Relaxed structures from a DFT study of F on O's site in amorphous InGaZnO4 of low density (4.75 g/cm³)

They can include metastable forms and reference structures, such as a clean host or a free molecule. Learned potentials proposed many of the starting structures, and made any amorphous part.

A periodic cell (FGa24In24O95Zn24, charge +1), relaxed in r2SCAN:
168
Lattice="13.7055 0 0 0 13.7055 0 0 0 13.7055" pbc="T T T"
Zn 12.095 11.386 0.048
O 2.193 12.704 0.007
In 6.91 1.429 0.085
O 7.526 8.234 0.161
Zn 1.094 10.891 0.223
Ga 7.614 6.401 0.343
O 13.087 1.015 0.382
Ga 3.135 8.319 0.363
O 4.875 7.972 0.664
O 10.341 11.554 0.742
Ga 10.329 7.505 0.848
In 3.979 11.49 0.792
O 8.565 0.504 0.942
O 6.271 5.258 0.924
Zn 3.73 2.054 1.024
O 11.767 6.319 0.971
O 5.865 10.658 1.014
In 0.049 6.924 1.096
In 10.339 4.435 1.156
O 2.138 7.082 1.25
O 2.511 9.957 1.154
O 5.561 2.28 1.335
O 9.144 6.131 1.272
In 1.031 0.144 1.388
O 13.519 12.011 1.375
Ga 6.404 8.952 1.531
Zn 12.215 1.928 1.757
O 8.741 3.147 1.92
Zn 4.999 6.446 1.903
Zn 6.789 3.745 2.032
O 2.237 1.71 2.105
O 10.592 8.7 2.146
O 13.506 8.685 2.247
O 11.787 3.658 2.343
In 9.739 10.572 2.382
Ga 9.148 1.44 2.491
O 7.828 9.796 2.559
O 3.891 12.355 2.679
O 10.862 0.897 2.822
O 0.563 5.707 2.81
O 3.811 5.338 2.924
Zn 1.609 9.142 2.855
Ga 2.292 6.317 3.007
O 6.049 7.747 2.983
Ga 12.04 8.742 3.343
In 13.302 11.788 3.447
O 1.209 13.343 3.496
O 13.332 1.863 3.599
In 13.364 4.084 3.656
O 11.616 10.577 3.667
Ga 2.502 12.031 3.848
O 6.37 3.964 3.862
O 2.541 7.878 3.931
O 1.295 10.69 3.958
O 8.322 1.094 4.145
In 1.745 1.603 4.14
O 9.088 11.491 4.211
Zn 5.081 12.772 4.176
Ga 7.55 10.329 4.262
Ga 11.903 0.96 4.382
Zn 4.83 4.892 4.475
O 1.435 3.586 4.707
O 5.569 0.851 4.828
Ga 5.913 7.907 4.797
O 11.821 8.024 4.944
O 6.525 11.753 4.871
O 12.288 12.953 4.854
In 6.985 2.478 5.001
Zn 10.824 11.698 5.131
O 12.229 4.884 5.203
O 3.384 12.527 5.35
In 8.076 13.094 5.303
O 7.29 9.014 5.469
O 4.654 8.999 5.6
O 5.696 6.297 5.652
O 11.336 1.769 5.938
F 8.753 3.421 5.931
In 12.92 6.739 5.959
In 2.745 8.325 6.01
O 2.83 1.755 6.098
In 10.82 3.755 6.07
O 3.899 4.429 6.168
O 1.226 6.87 6.201
Ga 4.611 1.193 6.329
Ga 2.289 3.602 6.333
O 9.866 12.658 6.544
Zn 6.002 9.946 6.717
Ga 3.082 11.63 6.931
O 6.014 2.44 6.979
O 2.06 10.042 7.026
Ga 4.641 5.883 7.09
Zn 10.844 0.482 7.344
O 7.329 13.436 7.313
O 4.74 11.163 7.507
O 3.42 7.068 7.721
O 4.533 0.104 7.77
O 1.36 4.122 7.806
O 10.576 4.833 7.811
O 13.024 6.481 8.04
Zn 8.773 11.991 7.979
Zn 7.575 1.433 8.137
O 7.228 10.82 8.089
Ga 5.905 12.415 8.118
In 1.464 6.219 8.201
O 1.955 12.48 8.172
O 9.518 1.65 8.331
Ga 5.422 3.232 8.606
In 2.723 0.694 8.702
Zn 9.6 3.539 8.726
O 5.255 5.055 8.651
O 0.769 1.34 8.918
Zn 0.233 3.126 9.032
Ga 11.82 5.581 9.036
In 1.512 10.512 9.016
O 11.604 13.505 9.06
O 3.904 2.455 9.298
O 6.874 2.549 9.587
Zn 13.611 13.463 9.579
O 9.182 11.763 9.836
O 12.529 4.083 9.879
Zn 7.795 10.263 9.893
O 13.374 11.449 9.91
O 3.313 10.643 10.009
O 5.98 12.66 9.955
Zn 10.252 0.906 10.084
O 0.719 8.874 10.14
O 2.104 6.077 10.181
In 11.197 11.729 10.182
In 4.129 5.748 10.337
O 11.21 6.634 10.428
O 8.651 8.533 10.373
O 9.46 3.623 10.559
O 11.427 9.693 10.71
Zn 4.207 12.19 10.746
O 3.205 0.149 10.754
O 5.141 7.446 10.842
Ga 10.327 8.223 10.941
Ga 8.021 2.68 11.082
Ga 13.245 9.881 11.073
O 8.561 0.83 11.162
In 4.27 9.327 11.221
Ga 7.049 13.433 11.178
In 4.302 2.08 11.349
Zn 11.283 3.42 11.287
O 6.42 9.817 11.28
Zn 1.368 7.425 11.386
O 11.449 1.552 11.452
O 0.416 0.069 11.576
O 4.664 4.15 11.587
In 7.088 7.848 11.609
O 5.83 0.81 12.116
Ga 2.117 0.205 12.249
O 11.362 12.679 12.243
O 7.48 5.953 12.256
O 2.716 8.483 12.32
Ga 12.554 0.506 12.394
In 11.872 6.134 12.413
O 4.443 11.277 12.471
O 7.653 12.319 12.518
O 7.43 3.117 12.723
Zn 6.135 4.59 12.686
O 0.051 6.865 12.683
O 10.468 7.765 12.743
O 13.385 10.319 12.826
Zn 6.405 10.906 12.894
O 2.967 1.715 12.95
O 11.159 4.289 12.956
In 9.462 12.945 13.215

A periodic cell (FGa24In24O95Zn24, charge +1), relaxed in HSE06:
168
Lattice="13.7055 0 0 0 13.7055 0 0 0 13.7055" pbc="T T T"
O 2.187 12.727 0.009
In 6.914 1.444 0.072
Zn 12.093 11.386 0.058
O 7.514 8.233 0.157
Zn 1.096 10.924 0.212
Ga 7.624 6.408 0.337
O 13.082 1.012 0.399
Ga 3.139 8.324 0.357
O 4.872 7.99 0.684
In 3.985 11.474 0.795
O 10.334 11.522 0.769
O 8.555 0.507 0.93
O 6.286 5.271 0.924
Ga 10.353 7.503 0.857
Zn 3.719 2.075 1.017
O 11.783 6.322 0.973
O 5.87 10.66 1.016
In 0.061 6.906 1.101
O 2.508 9.963 1.132
In 10.345 4.437 1.151
O 9.161 6.13 1.249
O 5.561 2.286 1.307
O 2.137 7.114 1.268
In 1.027 0.149 1.389
O 13.515 12.021 1.381
Ga 6.41 8.956 1.534
Zn 12.216 1.938 1.777
O 8.748 3.139 1.896
Zn 5.016 6.459 1.906
Zn 6.792 3.748 2.029
O 2.23 1.71 2.099
O 10.591 8.677 2.177
O 11.787 3.679 2.339
O 13.498 8.639 2.276
In 9.751 10.543 2.41
Ga 9.137 1.441 2.49
O 7.834 9.806 2.561
O 3.88 12.354 2.662
O 10.849 0.919 2.834
O 0.594 5.664 2.77
Zn 1.602 9.137 2.85
O 3.824 5.362 2.932
Ga 2.298 6.322 3.008
O 6.058 7.762 2.995
Ga 12.041 8.728 3.371
In 13.302 11.795 3.443
O 1.203 13.362 3.49
O 13.316 1.881 3.607
In 13.342 4.11 3.664
O 11.636 10.569 3.672
Ga 2.495 12.051 3.834
O 6.38 3.941 3.861
O 1.293 10.709 3.923
O 2.511 7.872 3.951
O 8.303 1.08 4.139
In 1.724 1.63 4.119
O 9.107 11.464 4.229
Zn 5.078 12.781 4.16
Ga 7.55 10.329 4.263
Ga 11.898 0.968 4.388
Zn 4.851 4.888 4.471
O 1.399 3.594 4.708
O 5.543 0.863 4.811
Ga 5.925 7.895 4.809
O 6.55 11.779 4.819
O 12.282 12.956 4.835
In 6.97 2.457 4.997
O 11.81 8.036 4.98
Zn 10.841 11.681 5.148
O 12.211 4.905 5.208
O 3.382 12.511 5.336
In 8.097 13.081 5.296
O 7.285 9.022 5.471
O 4.655 8.952 5.631
O 5.722 6.283 5.662
O 11.343 1.784 5.941
F 8.763 3.418 5.903
O 2.825 1.77 6.038
In 12.884 6.753 6.006
In 2.731 8.321 6.017
In 10.82 3.762 6.079
O 3.886 4.439 6.146
O 1.18 6.918 6.233
Ga 4.587 1.192 6.311
Ga 2.285 3.605 6.311
O 9.865 12.66 6.543
Zn 5.992 9.907 6.75
Ga 3.084 11.629 6.923
O 5.997 2.431 6.964
O 2.067 10.041 7.032
Ga 4.639 5.877 7.077
Zn 10.835 0.492 7.349
O 7.326 13.425 7.299
O 4.747 11.175 7.483
O 3.407 7.05 7.693
O 4.515 0.104 7.75
O 1.374 4.124 7.794
O 10.574 4.826 7.818
Zn 8.768 11.97 7.973
Zn 7.582 1.421 8.128
O 13.019 6.46 8.064
O 7.219 10.809 8.1
Ga 5.903 12.415 8.114
In 1.464 6.21 8.192
O 1.973 12.466 8.181
O 9.52 1.667 8.321
Ga 5.424 3.224 8.595
O 5.224 5.041 8.642
In 2.738 0.666 8.735
Zn 9.547 3.563 8.728
O 0.801 1.336 8.93
Zn 0.26 3.128 9.032
In 1.528 10.51 9.018
Ga 11.815 5.563 9.056
O 11.595 13.506 9.076
O 3.934 2.422 9.316
O 6.911 2.601 9.541
Zn 13.597 13.481 9.59
O 9.209 11.725 9.816
O 12.536 4.067 9.879
Zn 7.814 10.239 9.891
O 13.372 11.455 9.908
O 5.97 12.677 9.948
O 3.326 10.623 10.009
Zn 10.248 0.927 10.086
O 2.12 6.083 10.161
O 0.731 8.896 10.153
In 11.204 11.731 10.19
In 4.133 5.746 10.333
O 11.219 6.627 10.447
O 8.663 8.511 10.386
O 9.47 3.612 10.564
O 11.434 9.695 10.707
O 3.199 0.136 10.775
O 5.155 7.439 10.811
Zn 4.205 12.177 10.76
Ga 10.343 8.22 10.95
O 8.528 0.839 11.109
Ga 8.018 2.683 11.064
Ga 13.247 9.898 11.069
In 4.283 9.311 11.208
Ga 7.037 13.44 11.177
Zn 11.291 3.419 11.301
O 6.422 9.8 11.283
In 4.295 2.092 11.363
Zn 1.373 7.418 11.383
O 11.435 1.549 11.473
O 0.397 0.086 11.592
O 4.657 4.159 11.588
In 7.088 7.838 11.595
O 5.829 0.825 12.115
Ga 2.1 0.223 12.253
O 7.477 5.962 12.256
O 2.758 8.446 12.308
O 11.333 12.683 12.27
Ga 12.536 0.51 12.416
In 11.885 6.144 12.426
O 4.441 11.262 12.482
O 7.658 12.323 12.503
O 7.417 3.113 12.699
Zn 6.136 4.598 12.688
O 0.068 6.839 12.695
O 10.5 7.781 12.755
O 13.387 10.336 12.819
O 2.954 1.736 12.937
Zn 6.406 10.902 12.892
O 11.166 4.31 12.96
In 9.445 12.899 13.26

A periodic cell (FGa24In24O95Zn24, charge -1), relaxed in r2SCAN:
168
Lattice="13.7055 0 0 0 13.7055 0 0 0 13.7055" pbc="T T T"
In 6.935 1.451 0.066
O 7.527 8.23 0.173
Zn 1.033 10.843 0.248
O 13.108 1.016 0.327
Ga 7.628 6.396 0.37
Ga 3.143 8.268 0.381
O 10.281 11.625 0.646
Ga 10.347 7.527 0.802
O 4.88 7.969 0.752
In 3.948 11.416 0.799
O 8.598 0.558 0.917
O 11.779 6.332 0.937
Zn 3.724 2.028 0.986
O 6.298 5.242 0.952
O 5.864 10.641 1.024
In 10.388 4.454 1.132
In 0.074 6.881 1.116
O 2.46 9.899 1.141
O 5.546 2.315 1.272
O 9.178 6.15 1.273
O 2.178 7.003 1.254
In 1.015 0.111 1.361
O 13.462 12.006 1.351
Ga 6.427 8.944 1.57
Zn 12.275 1.941 1.735
O 8.795 3.21 2.011
Zn 5.051 6.434 1.974
O 10.584 8.78 2.049
O 2.256 1.648 2.075
Zn 6.733 3.701 2.071
O 13.47 8.674 2.208
O 11.907 3.709 2.257
In 9.687 10.663 2.303
Ga 9.187 1.442 2.484
O 7.838 9.787 2.581
O 3.807 12.192 2.712
O 10.92 0.941 2.786
O 0.622 5.727 2.842
Zn 1.544 9.112 2.874
O 3.903 5.339 3.039
Ga 2.365 6.307 3.047
O 6.154 7.699 3.019
Ga 11.988 8.8 3.3
In 13.183 11.832 3.427
O 1.161 13.319 3.466
O 13.367 1.874 3.584
O 11.493 10.625 3.642
In 13.433 4.082 3.662
O 6.527 3.869 3.94
O 2.588 7.916 3.909
O 1.123 10.655 3.941
Ga 2.378 11.95 3.85
O 8.953 11.73 4.034
In 1.781 1.571 4.112
O 8.433 1.313 4.177
Ga 7.623 10.378 4.289
Zn 4.967 12.543 4.26
Ga 11.895 1.054 4.407
O 1.534 3.581 4.627
Zn 5.003 4.803 4.557
In 8.281 3.419 4.784
Ga 6.058 7.881 4.843
O 12.218 13.01 4.832
O 5.684 0.519 4.86
O 11.847 8.008 4.877
O 6.472 11.613 5.016
Zn 10.62 11.927 5.023
O 12.45 4.896 5.266
In 7.698 13.38 5.254
O 3.259 12.406 5.35
O 7.424 9.011 5.47
O 4.758 8.97 5.589
O 5.85 6.273 5.725
In 10.737 3.96 5.817
In 13.008 6.789 5.927
O 2.932 1.758 5.959
O 11.392 1.89 5.95
In 2.84 8.339 6.013
O 3.902 4.526 6.15
O 1.313 6.903 6.173
Ga 4.733 1.183 6.255
Ga 2.36 3.586 6.266
O 9.693 12.825 6.45
Zn 6.055 10.04 6.655
O 2.073 10.017 7.048
Ga 3.065 11.647 7.001
O 5.818 2.421 7.081
F 8.124 3.543 7.081
Ga 4.72 5.886 7.128
Zn 10.768 0.574 7.27
O 7.229 13.5 7.374
O 4.714 11.131 7.558
O 4.408 0.032 7.683
O 1.425 4.102 7.749
O 10.708 4.82 7.745
O 3.492 7.09 7.725
Zn 8.699 12.135 7.931
Zn 7.508 1.629 7.978
O 13.112 6.53 8.024
O 7.22 10.86 8.083
Ga 5.847 12.444 8.133
In 1.54 6.195 8.155
O 1.892 12.456 8.236
O 9.467 1.584 8.376
Zn 9.533 3.568 8.535
In 2.723 0.692 8.716
Ga 5.333 3.181 8.663
O 5.223 5.02 8.71
O 0.769 1.341 8.854
Zn 0.254 3.137 8.969
Ga 11.887 5.576 8.964
In 1.496 10.464 9.028
O 11.621 13.508 8.994
O 3.792 2.469 9.395
Zn 13.617 13.438 9.475
O 6.744 2.446 9.704
Zn 7.805 10.271 9.85
O 9.168 11.786 9.783
O 12.611 4.124 9.887
O 13.357 11.421 9.883
Zn 10.257 0.94 10.037
O 3.286 10.591 10.042
O 5.93 12.665 9.977
In 11.183 11.749 10.1
O 2.125 6.075 10.162
O 0.696 8.858 10.181
O 8.653 8.523 10.337
O 9.448 3.605 10.415
In 4.136 5.721 10.391
O 11.258 6.641 10.374
O 11.394 9.706 10.671
O 3.207 0.104 10.761
Zn 4.183 12.143 10.762
O 5.176 7.416 10.868
Ga 10.337 8.204 10.882
Ga 8.036 2.676 11.031
Ga 13.202 9.887 11.062
Zn 11.249 3.458 11.187
In 4.293 9.289 11.226
Ga 7.018 13.453 11.172
O 8.58 0.804 11.261
O 6.441 9.809 11.277
O 11.421 1.587 11.438
In 4.307 2.065 11.382
Zn 1.372 7.403 11.379
O 0.412 0.07 11.511
In 7.124 7.847 11.614
O 4.646 4.145 11.678
Ga 2.095 0.17 12.229
O 5.8 0.786 12.169
O 11.37 12.703 12.171
Ga 12.559 0.53 12.329
O 7.502 5.954 12.28
O 2.764 8.397 12.327
In 11.899 6.133 12.366
O 4.432 11.217 12.484
O 7.623 12.325 12.511
O 7.493 3.123 12.704
Zn 6.176 4.57 12.699
O 0.084 6.824 12.697
O 10.473 7.75 12.69
O 13.333 10.312 12.818
O 2.928 1.686 12.941
O 11.118 4.31 12.889
Zn 6.407 10.9 12.9
In 9.449 13.046 13.087
Zn 12.043 11.425 13.694
O 2.166 12.657 13.691

A periodic cell (FGa24In24O95Zn24, charge -1), relaxed in HSE06:
168
Lattice="13.7055 0 0 0 13.7055 0 0 0 13.7055" pbc="T T T"
In 6.938 1.462 0.059
O 7.512 8.227 0.163
Zn 1.039 10.884 0.235
O 13.106 1.02 0.338
Ga 7.64 6.402 0.358
Ga 3.147 8.276 0.375
O 10.269 11.589 0.656
Ga 10.373 7.523 0.811
O 4.875 7.984 0.768
In 3.957 11.401 0.805
O 8.587 0.556 0.906
O 6.315 5.252 0.948
O 11.796 6.331 0.935
Zn 3.719 2.047 0.988
O 5.867 10.641 1.026
In 10.396 4.456 1.125
In 0.086 6.861 1.118
O 2.458 9.907 1.12
O 9.194 6.147 1.245
O 5.552 2.314 1.262
O 2.177 7.033 1.264
In 1.011 0.12 1.364
O 13.459 12.021 1.358
Ga 6.432 8.945 1.571
Zn 12.274 1.952 1.748
O 8.809 3.201 1.982
Zn 5.07 6.443 1.97
O 2.25 1.651 2.073
Zn 6.743 3.703 2.065
O 10.583 8.75 2.084
O 13.466 8.619 2.243
O 11.905 3.725 2.253
In 9.702 10.633 2.319
Ga 9.181 1.441 2.478
O 7.843 9.79 2.576
O 3.804 12.2 2.696
O 10.913 0.956 2.79
O 0.66 5.667 2.786
Zn 1.542 9.103 2.87
O 3.917 5.35 3.035
Ga 2.375 6.302 3.036
O 6.157 7.711 3.027
Ga 11.991 8.787 3.329
In 13.189 11.835 3.425
O 1.16 13.338 3.463
O 13.355 1.891 3.586
O 11.518 10.618 3.633
In 13.415 4.1 3.666
Ga 2.377 11.972 3.834
O 6.561 3.885 3.935
O 2.558 7.896 3.928
O 1.132 10.673 3.905
O 8.979 11.695 4.035
In 1.765 1.595 4.096
O 8.419 1.307 4.167
Ga 7.631 10.372 4.283
Zn 4.967 12.544 4.255
Ga 11.893 1.056 4.405
O 1.493 3.581 4.644
Zn 5.024 4.804 4.552
In 8.297 3.417 4.782
O 12.217 13.011 4.812
O 5.683 0.515 4.869
Ga 6.06 7.875 4.85
O 11.846 8.041 4.928
O 6.491 11.624 4.983
Zn 10.63 11.916 5.031
O 12.416 4.939 5.239
O 3.259 12.384 5.339
In 7.689 13.382 5.252
O 7.417 9.015 5.467
O 4.751 8.944 5.601
O 5.86 6.27 5.733
In 10.743 3.963 5.828
O 2.941 1.771 5.905
O 11.397 1.896 5.945
In 12.977 6.805 5.971
In 2.831 8.332 6.019
O 3.901 4.527 6.129
O 1.272 6.943 6.204
Ga 4.722 1.183 6.252
Ga 2.366 3.584 6.252
O 9.684 12.828 6.442
Zn 6.05 10.026 6.661
Ga 3.063 11.638 6.991
O 5.799 2.411 7.095
F 8.103 3.56 7.074
Ga 4.719 5.873 7.119
O 2.079 10.009 7.057
Zn 10.748 0.584 7.268
O 7.222 13.494 7.367
O 4.718 11.145 7.536
O 4.392 0.037 7.68
O 1.442 4.103 7.741
O 10.708 4.818 7.748
O 3.482 7.069 7.699
Zn 8.691 12.117 7.919
Zn 7.498 1.623 7.982
O 13.109 6.511 8.046
In 1.54 6.187 8.148
O 7.208 10.854 8.089
Ga 5.841 12.447 8.133
O 1.908 12.438 8.24
O 9.46 1.599 8.372
Zn 9.496 3.592 8.536
Ga 5.325 3.171 8.674
O 5.192 5.006 8.708
In 2.731 0.662 8.751
O 0.794 1.334 8.861
Zn 0.278 3.135 8.968
Ga 11.882 5.562 8.98
In 1.51 10.463 9.032
O 11.607 13.505 9.007
O 3.802 2.44 9.419
Zn 13.596 13.457 9.485
O 6.751 2.463 9.695
Zn 7.819 10.251 9.841
O 9.192 11.752 9.758
O 12.615 4.11 9.882
O 13.353 11.427 9.88
Zn 10.247 0.949 10.039
O 3.299 10.575 10.041
O 5.922 12.679 9.976
O 2.14 6.084 10.145
In 11.187 11.746 10.103
O 0.708 8.882 10.195
O 8.664 8.505 10.35
O 9.448 3.599 10.416
In 4.137 5.723 10.39
O 11.263 6.634 10.39
O 11.402 9.706 10.669
O 3.197 0.089 10.784
O 5.185 7.412 10.84
Zn 4.182 12.131 10.778
Ga 10.351 8.202 10.892
Ga 8.035 2.673 11.025
Ga 13.205 9.905 11.06
O 8.561 0.806 11.245
Zn 11.25 3.459 11.196
In 4.303 9.277 11.215
Ga 7.005 13.464 11.175
O 6.44 9.793 11.277
O 11.419 1.588 11.439
In 4.299 2.077 11.4
Zn 1.377 7.401 11.378
O 0.395 0.086 11.526
In 7.121 7.839 11.598
O 4.641 4.154 11.676
Ga 2.079 0.187 12.235
O 5.797 0.803 12.171
O 11.343 12.716 12.192
Ga 12.543 0.539 12.344
O 7.498 5.963 12.274
O 2.801 8.367 12.316
In 11.911 6.143 12.377
O 4.427 11.2 12.497
O 7.619 12.327 12.499
O 7.483 3.119 12.691
Zn 6.178 4.576 12.699
O 0.097 6.803 12.705
O 10.506 7.766 12.702
O 13.338 10.334 12.812
O 2.919 1.703 12.936
O 11.128 4.329 12.891
Zn 6.407 10.892 12.898
In 9.43 13.006 13.118
Zn 12.042 11.433 13.704
O 2.16 12.682 13.697
